Relaxed surfaces of MnAs (P63/mmc)

Miller indices refer to the conventional cell with roughly a = 3.7 Å, c = 18.0 Å. A slab's termination, or an adsorbate's site, needn't be the most stable one. Unless it was free, the lattice is the bulk crystal's, which may come from another functional.

A (0001) slab (12 As and 12 Mn atoms, net moment 43.8 μB), relaxed in r2SCAN:
24
Lattice="3.7236 0 0 0 6.4495 0 0 0 32.1106" pbc="T T F"
As 0 2.167 8.523
As 1.862 4.927 8.553
Mn 0 6.322 8.886
Mn 1.862 1.374 10.105
Mn 0 4.036 10.167
As 0 6.419 11.366
As 1.862 3.257 11.702
Mn 1.862 1.023 13.027
Mn 0 4.356 13.125
As 0 2.122 14.51
As 1.862 5.408 14.568
Mn 1.862 3.196 16.019
Mn 0 0.029 16.091
As 0 4.266 17.542
As 1.862 1.103 17.601
Mn 1.862 5.319 18.986
Mn 0 2.202 19.084
As 0 6.417 20.408
As 1.862 3.256 20.745
Mn 1.862 5.638 21.944
Mn 0 1.85 22.005
Mn 1.862 3.352 23.224
As 1.862 1.058 23.588
As 0 4.748 23.558

A (0001) slab (6 As and 6 Mn atoms, net moment 23.4 μB), relaxed in r2SCAN with the first 6 atoms held:
12
Lattice="3.7236 0 0 -1.8618 3.2248 0 0 0 30.5924" pbc="T T F"
Mn 0 2.15 11.569
As 1.862 1.075 13.019
Mn 0 0 14.537
As 0 2.15 16.055
Mn 1.862 1.075 17.506
As 0 0 18.995
As 1.862 1.075 7.441
Mn 0 2.15 8.637
As 0 0 10.074
Mn 1.862 1.075 20.475
As 0 2.15 22.021
Mn 0 0 23.262

A (10-13) slab (48 As and 48 Mn atoms, net moment 186.4 μB), relaxed in r2SCAN with the first 38 atoms held:
96
Lattice="7.4473 0 0 1.8618 20.286 0 0 0 25.6178" pbc="T T F"
Mn 3.724 11.471 10.918
Mn 7.447 11.471 10.918
As 3.724 16.388 11.14
As 7.447 16.388 11.14
As 1.862 9.683 11.171
As 5.585 9.683 11.171
Mn 3.724 7.836 11.392
Mn 7.447 7.836 11.392
As 1.862 5.989 11.612
As 5.585 5.989 11.612
As 1.862 19.57 11.643
As 5.585 19.57 11.643
Mn 3.724 4.202 11.866
Mn 7.447 4.202 11.866
As 1.862 2.38 12.1
As 5.585 2.38 12.1
Mn 3.724 14.089 12.338
Mn 7.447 14.089 12.338
Mn 1.862 17.21 12.809
Mn 5.585 17.21 12.809
Mn 1.862 0.046 13.28
Mn 5.585 0.046 13.28
As 3.724 11.754 13.518
As 7.447 11.754 13.518
Mn 1.862 9.933 13.752
Mn 5.585 9.933 13.752
As 3.724 8.145 14.005
As 7.447 8.145 14.005
As 1.862 14.851 13.974
As 5.585 14.851 13.974
Mn 1.862 6.298 14.226
Mn 5.585 6.298 14.226
As 3.724 4.451 14.447
As 7.447 4.451 14.447
As 3.724 18.032 14.478
As 7.447 18.032 14.478
Mn 1.862 2.664 14.7
Mn 5.585 2.664 14.7
Mn 1.862 20.124 7.66
As 7.458 4.806 7.897
As 3.737 14.751 7.88
As 7.436 14.762 7.881
Mn 1.859 13.038 8.218
Mn 5.594 13.038 8.227
As 3.729 11.312 8.325
As 7.449 11.297 8.307
As 1.865 17.852 8.456
Mn 1.858 9.562 8.605
Mn 5.598 9.561 8.622
As 5.585 17.9 8.555
As 3.728 7.807 8.712
As 1.897 0.87 8.827
As 5.547 0.871 8.824
As 7.454 7.746 8.786
Mn 1.938 6.113 8.997
Mn 5.523 6.115 8.998
Mn 1.418 3.285 9.229
Mn 6.039 3.286 9.213
As 3.727 4.18 9.182
Mn 1.863 15.579 9.485
Mn 5.585 15.62 9.482
Mn 3.735 18.746 9.977
Mn 7.438 18.745 9.976
Mn 3.724 1.551 10.459
Mn 7.445 1.416 10.572
As 1.863 13.299 10.742
As 5.586 13.302 10.746
As 3.723 0.835 14.876
As 7.447 0.832 14.872
Mn 5.588 12.718 15.045
Mn 1.862 12.583 15.159
Mn 3.712 15.675 15.64
Mn 7.457 15.676 15.642
Mn 1.862 18.801 16.136
Mn 5.584 18.842 16.132
As 1.858 9.955 16.436
Mn 4.167 10.85 16.389
Mn 6.994 10.849 16.405
Mn 3.648 8.022 16.621
Mn 7.51 8.019 16.619
As 5.579 6.389 16.831
As 3.688 13.264 16.79
As 7.486 13.263 16.794
As 1.857 6.327 16.905
Mn 3.728 4.572 17.012
Mn 7.435 4.573 16.996
As 1.862 16.521 17.063
As 5.583 16.569 17.162
As 1.857 2.823 17.293
As 5.583 2.838 17.311
Mn 3.726 1.097 17.399
Mn 7.439 1.096 17.391
As 5.575 9.329 17.72
As 3.711 19.669 17.738
As 7.458 19.659 17.737
Mn 5.586 14.297 17.958

A (10-10) slab (24 As and 24 Mn atoms, net moment 95.2 μB), relaxed in r2SCAN with the first 32 atoms held:
48
Lattice="3.7236 0 0 0 17.8306 0 0 0 30.4039" pbc="T T F"
As 0 1.518 11.44
As 0 7.397 11.44
Mn 0 11.884 11.44
Mn 0 14.862 11.44
Mn 1.862 2.968 12.515
Mn 1.862 5.947 12.515
As 1.862 10.434 12.515
As 1.862 16.312 12.515
Mn 0 0 13.59
As 0 4.458 13.59
Mn 0 8.915 13.59
As 0 13.373 13.59
As 1.862 1.518 14.664
As 1.862 7.397 14.664
Mn 1.862 11.884 14.664
Mn 1.862 14.862 14.664
Mn 0 2.968 15.739
Mn 0 5.947 15.739
As 0 10.434 15.739
As 0 16.312 15.739
Mn 1.862 0 16.814
As 1.862 4.458 16.814
Mn 1.862 8.915 16.814
As 1.862 13.373 16.814
As 0 1.518 17.889
As 0 7.397 17.889
Mn 0 11.884 17.889
Mn 0 14.862 17.889
Mn 1.862 2.968 18.964
Mn 1.862 5.947 18.964
As 1.862 10.434 18.964
As 1.862 16.312 18.964
As 0 13.373 7.26
Mn 1.862 11.938 8.361
Mn 1.862 14.808 8.361
As 0 10.433 9.307
As 0 16.313 9.307
Mn 1.862 8.94 10.428
Mn 1.862 17.806 10.428
As 1.862 13.373 10.478
As 0 4.458 19.926
Mn 0 0.025 19.976
Mn 0 8.89 19.976
As 1.862 1.517 21.097
As 1.862 7.398 21.097
Mn 0 3.023 22.042
Mn 0 5.892 22.042
As 1.862 4.458 23.144

A (0001) slab (24 As and 24 Mn atoms, net moment 87.7 μB), relaxed in r2SCAN:
48
Lattice="7.4473 0 0 -3.7236 6.4495 0 0 0 32.1106" pbc="T T F"
As 3.67 2.042 8.528
As -0.757 2.595 8.458
As -1.79 5.485 8.533
As 1.838 5.399 8.629
Mn 0.05 0.373 8.835
Mn 1.572 3.01 8.828
Mn 3.826 4.248 9.983
Mn 2.215 0.881 10.218
Mn 5.33 1.158 10.156
Mn -0.189 4.493 10.155
As 0.012 0.082 11.365
As 1.805 3.187 11.361
As 5.547 3.257 11.6
As 0.075 6.415 11.763
Mn 3.656 4.342 12.953
Mn 1.829 1.109 13.058
Mn 5.659 1.112 13.103
Mn 0.02 4.227 13.096
As 3.711 2.202 14.491
As -1.906 5.373 14.473
As 1.884 5.371 14.524
As 0.026 2.145 14.569
Mn 3.688 0.01 15.979
Mn -1.882 3.265 16.006
Mn 1.894 3.236 16.078
Mn -3.707 6.431 16.051
As 5.556 1.101 17.488
As -0.026 4.324 17.534
As 1.872 1.044 17.566
As 3.765 4.322 17.584
Mn -0.077 2.134 18.955
Mn 3.753 2.137 19
Mn 1.839 5.468 18.961
Mn -1.797 5.353 19.104
As 1.784 3.28 20.294
As -3.688 6.439 20.457
As 3.777 0.059 20.696
As 5.57 3.164 20.693
Mn 3.367 2.365 21.84
Mn 0.252 2.088 21.901
Mn 2.047 5.203 21.902
Mn -1.968 5.448 22.075
Mn 4.01 0.236 23.229
Mn 5.532 2.873 23.223
As 0.02 4.297 23.428
As 1.912 1.204 23.529
As 3.648 4.211 23.524
As 6.339 0.651 23.599

A (10-11) slab (24 As and 24 Mn atoms, net moment 94.9 μB), relaxed in r2SCAN with the first 21 atoms held:
48
Lattice="3.7236 0 0 1.8618 18.1199 0 0 0 28.5598" pbc="T T F"
Mn 3.724 13.86 11.636
As 3.724 3.239 11.9
As 1.862 9.31 11.906
As 1.862 0.155 12.435
Mn 3.724 7.625 12.693
As 1.862 15.095 12.952
As 1.862 5.94 13.481
As 3.724 12.012 13.487
Mn 3.724 1.391 13.75
Mn 3.724 4.322 14.281
Mn 1.862 10.355 14.279
Mn 3.724 16.398 14.28
Mn 1.862 13.286 14.809
As 1.862 2.665 15.073
As 3.724 8.737 15.079
As 1.862 17.701 15.608
Mn 1.862 7.051 15.867
As 3.724 14.522 16.125
As 3.724 5.366 16.654
As 1.862 11.438 16.66
Mn 1.862 0.817 16.924
As 3.723 12.983 7.168
Mn 1.86 11.41 8.071
Mn 1.861 14.194 8.464
Mn 3.723 17.751 8.501
As 3.722 9.804 8.753
As 3.723 1.116 9.098
Mn 1.86 8.179 9.6
As 3.722 15.551 9.619
As 3.722 6.506 10.298
As 1.862 12.519 10.401
Mn 1.862 1.936 10.674
Mn 1.861 17.032 11.006
Mn 1.861 4.967 11.147
Mn 3.724 10.884 11.103
Mn 3.724 9.729 17.407
Mn 1.862 3.792 17.457
Mn 1.862 15.79 17.582
Mn 3.724 12.789 17.883
As 3.723 2.139 18.134
As 1.863 8.165 18.258
As 3.725 17.194 18.794
Mn 3.724 6.475 18.974
As 1.862 13.802 19.117
As 1.863 4.827 19.821
Mn 3.724 0.372 19.976
Mn 3.725 3.183 20.473
As 1.863 1.586 21.308
